Relaxed point defects in CaPbO3 (Pnma)

Each is one defect in a periodic cell, named by the atoms that it adds and removes. Nearby atoms may have rearranged, and its site needn't be the most stable one. Unless it was free, the lattice is the bulk crystal's, which may come from another functional.

O in place of one Pb atom (Ca16O49Pb15, charge -2), loosely relaxed in r2SCAN:
80
Lattice="0 0 11.3283 -5.9095 -8.1722 5.6642 5.9095 -8.1722 5.6642" pbc="T T T"
Ca -0.454 -2.195 3.126
O 1.169 -3.608 3.986
O -1.833 -3.736 4.6
O -0.345 -6.145 5.058
Ca 3.362 -6.305 5.646
Ca -2.668 -5.965 5.63
Pb -0.009 -8.184 5.698
Pb 0.01 -4.088 5.768
O 5.229 -8.977 6.284
O 0.296 -2.052 6.397
O 2.017 -7.857 6.653
O -3.78 -7.648 6.713
O 1.785 -4.786 6.828
O -1.253 -4.756 7.413
O 5.003 -8.215 7.495
O -0.813 -7.865 7.664
O -2.578 -10.184 7.752
O 3.212 -10.285 7.881
Ca 0.37 -6.042 8.427
Pb -2.91 -12.167 8.481
Ca -0.311 -10.208 8.525
Pb -2.866 -8.109 8.491
Pb 2.891 -8.241 8.579
Ca -0.399 -1.897 8.674
O 2.602 -6.203 9.248
O -3.384 -6.054 9.201
O 1.164 -11.655 9.633
O -4.707 -8.796 9.565
O 1.096 -3.557 9.554
O 1.178 -8.821 9.721
O -1.773 -11.468 10.209
O 4.132 -8.855 10.211
O -1.683 -3.333 10.188
O -1.874 -8.533 10.335
O -0.392 -6.108 10.592
O -0.308 -14.173 11.048
Ca 2.579 -10.382 11.173
Ca -3.389 -10.099 11.208
Pb -0.047 -4.109 11.336
Pb -0.103 -12.131 11.377
Pb -0.017 -8.148 11.367
Ca -2.633 -6.25 11.363
Ca 3.368 -5.939 11.462
O 0.357 -10.139 12.163
O -4.061 -7.78 12.244
O 0.238 -1.916 12.252
O 1.785 -12.685 12.395
O 1.718 -7.384 12.4
O 1.783 -4.426 12.373
O 4.685 -7.582 12.89
O -1.231 -7.49 13.058
O -1.172 -12.817 13.192
O -1.088 -4.511 13.177
O -2.555 -10.244 13.378
O 3.303 -10.228 13.351
Ca 0.464 -14.508 13.482
Pb 2.844 -8.185 13.998
Pb -2.987 -8.203 14.091
Pb -2.943 -12.242 14.203
Pb 2.917 -12.213 14.182
Ca 0.376 -6.084 14.166
Ca -0.41 -10.174 14.378
O -3.472 -6.141 14.78
O 2.716 -6.006 14.776
O -4.709 -8.682 15.133
O 0.978 -8.436 15.097
O 1.257 -11.458 15.299
O 4.061 -8.406 15.612
O -1.775 -8.697 15.873
O -1.845 -11.7 15.995
O -0.359 -14.274 16.073
Pb -0.004 -16.261 16.888
Pb 0.068 -12.303 16.948
Ca 2.722 -10.079 16.932
Ca -3.516 -9.825 16.922
O 0.405 -10.222 17.646
O 2.016 -12.655 17.804
O -1.05 -12.8 18.766
Pb 2.827 -12.331 19.758
Ca 0.043 -14.846 20.308

O in place of one Pb atom (Ca16O49Pb15, charge -1, atomic moments summing to 0.9 μB), loosely relaxed in r2SCAN:
80
Lattice="0 0 11.3283 -5.9095 -8.1722 5.6642 5.9095 -8.1722 5.6642" pbc="T T T"
O -0.322 -0.507 0.599
Ca -0.443 -2.212 3.104
O 1.192 -3.581 3.995
O -1.814 -3.742 4.566
O -0.331 -6.163 5.084
Ca 3.268 -6.379 5.57
Ca -2.667 -5.971 5.646
Pb -0.039 -8.221 5.709
Pb 0.026 -4.099 5.756
O 0.272 -2.066 6.378
O 1.984 -7.887 6.675
O -3.789 -7.639 6.732
O 1.849 -4.791 6.78
O 5.051 -8.171 7.435
O -1.249 -4.746 7.393
O -0.81 -7.87 7.676
O 3.255 -10.254 7.834
O -2.582 -10.185 7.772
Ca 0.38 -6.022 8.398
Pb -2.92 -12.171 8.481
Pb -2.863 -8.108 8.492
Ca -0.331 -10.229 8.553
Pb 2.807 -8.27 8.6
Ca -0.39 -1.908 8.663
O 2.633 -6.223 9.212
O -3.377 -6.038 9.199
O -4.749 -8.758 9.537
O 1.055 -3.666 9.454
O 1.171 -11.684 9.628
O 1.153 -8.865 9.752
O -1.77 -11.468 10.208
O 4.122 -8.859 10.168
O -1.661 -3.33 10.195
O -1.907 -8.534 10.35
O -0.417 -6.159 10.558
O -0.416 -14.161 11.103
Ca 2.582 -10.414 11.182
Ca -3.407 -10.109 11.198
Pb -0.042 -4.195 11.273
Pb -0.115 -12.13 11.391
Pb -0.038 -8.164 11.391
Ca -2.677 -6.294 11.357
Ca 3.353 -5.91 11.453
O 0.371 -10.128 12.163
O 0.188 -1.774 12.157
O -4.115 -7.784 12.274
O 1.832 -4.219 12.252
O 1.801 -12.671 12.385
O 1.685 -7.339 12.411
O 4.677 -7.611 12.931
O -1.277 -7.463 13.052
O -1.004 -4.429 13.175
O -0.975 -12.578 13.368
O -2.587 -10.237 13.374
O 3.305 -10.221 13.364
Ca 0.478 -14.419 13.599
Pb 2.834 -8.196 14.002
Pb -3.004 -8.219 14.109
Pb -2.92 -12.253 14.171
Pb 2.932 -12.209 14.184
Ca 0.315 -6.14 14.195
Ca -0.411 -10.261 14.36
O 2.654 -6.015 14.724
O -3.457 -6.149 14.791
O 0.98 -8.464 15.111
O -4.708 -8.713 15.176
O 1.284 -11.474 15.338
O 4.022 -8.429 15.68
O -1.767 -8.741 15.87
O -1.872 -11.731 16.011
O -0.361 -14.278 16.091
Pb -0.034 -16.277 16.896
Ca 2.653 -10.128 16.902
Ca -3.437 -9.953 16.924
Pb 0.059 -12.32 16.969
O 0.378 -10.254 17.673
O 2.037 -12.653 17.816
O -1.073 -12.831 18.772
Pb 2.845 -12.331 19.755
Ca 0.06 -14.845 20.35

O in place of one Pb atom (Ca16O49Pb15, charge -3, atomic moments summing to 0.9 μB), loosely relaxed in r2SCAN:
80
Lattice="0 0 11.3283 -5.9095 -8.1722 5.6642 5.9095 -8.1722 5.6642" pbc="T T T"
Ca -0.247 -1.579 2.395
Pb 2.893 -4.081 2.857
O 0.993 -3.524 3.806
O -1.959 -3.719 4.745
O -0.39 -6.122 5.001
Ca -2.646 -5.883 5.603
Ca 3.536 -6.606 5.71
Pb -0.013 -4.012 5.672
Pb -0.013 -0.038 5.694
O -3.66 -7.845 6.427
O 0.366 -2.04 6.5
O 1.882 -4.639 6.599
O -4.971 -7.76 6.782
O 1.709 -7.644 6.788
O -1.25 -4.803 7.313
O -1.004 -7.858 7.615
O 4.595 -7.603 7.607
O -2.747 -10.201 7.731
O 3.354 -10.204 7.778
Ca 0.371 -6.073 8.304
Pb 2.987 -12.196 8.474
Ca -0.377 -10.258 8.53
Pb -2.949 -4.089 8.458
Pb 2.903 -4.109 8.453
Pb -2.829 -8.167 8.632
Pb 2.896 -8.152 8.598
Ca -0.398 -1.812 9.074
O -3.355 -6.171 9.177
O 2.504 -6.122 9.315
O 1 -3.718 9.342
O -4.698 -8.712 9.536
O 1.175 -11.693 9.562
O 1.184 -8.847 9.629
O -1.804 -11.528 10.148
O 4.16 -8.806 10.295
O -1.872 -3.692 10.253
O -1.777 -8.776 10.368
O -0.387 -6.203 10.528
O -0.324 -14.135 10.683
Ca 2.594 -10.208 11.25
Pb -0.077 -12.203 11.315
Ca -3.358 -10.246 11.25
Pb 0.016 -8.186 11.347
Pb 0.047 -4.222 11.286
Ca -2.623 -6.024 11.428
Ca 3.353 -6.108 11.474
O 0.276 -2.22 11.644
O 0.361 -10.233 12.087
O 1.917 -7.789 12.264
O -4.08 -7.614 12.26
O 1.713 -12.852 12.481
O 1.738 -4.844 12.49
O -1.152 -7.574 13.045
O -1.216 -4.725 13.007
O 4.734 -7.594 13.098
O -1.105 -12.628 13.229
O 3.364 -10.257 13.43
O -2.572 -10.231 13.397
Ca 0.267 -14.254 14.038
Pb -2.935 -8.171 14.064
Pb 2.891 -8.206 14.141
Ca 0.317 -6.09 14.155
Ca -0.41 -10.289 14.286
O -3.261 -6.081 14.741
O 2.602 -6.112 14.89
O -4.626 -8.598 15.121
O 0.966 -8.563 15.053
O 1.148 -11.7 15.265
O -1.731 -8.764 15.843
O 3.871 -8.686 15.907
O -1.955 -11.779 16.006
O -0.368 -14.311 16.272
Ca -3.435 -10.035 16.773
Ca 2.604 -10.327 16.92
Pb -0.049 -12.269 16.999
Pb -0.021 -8.167 16.965
O 0.343 -10.215 17.655
O 1.816 -12.669 18.007
O -1.138 -12.768 18.806
Ca 0.342 -14.408 19.905
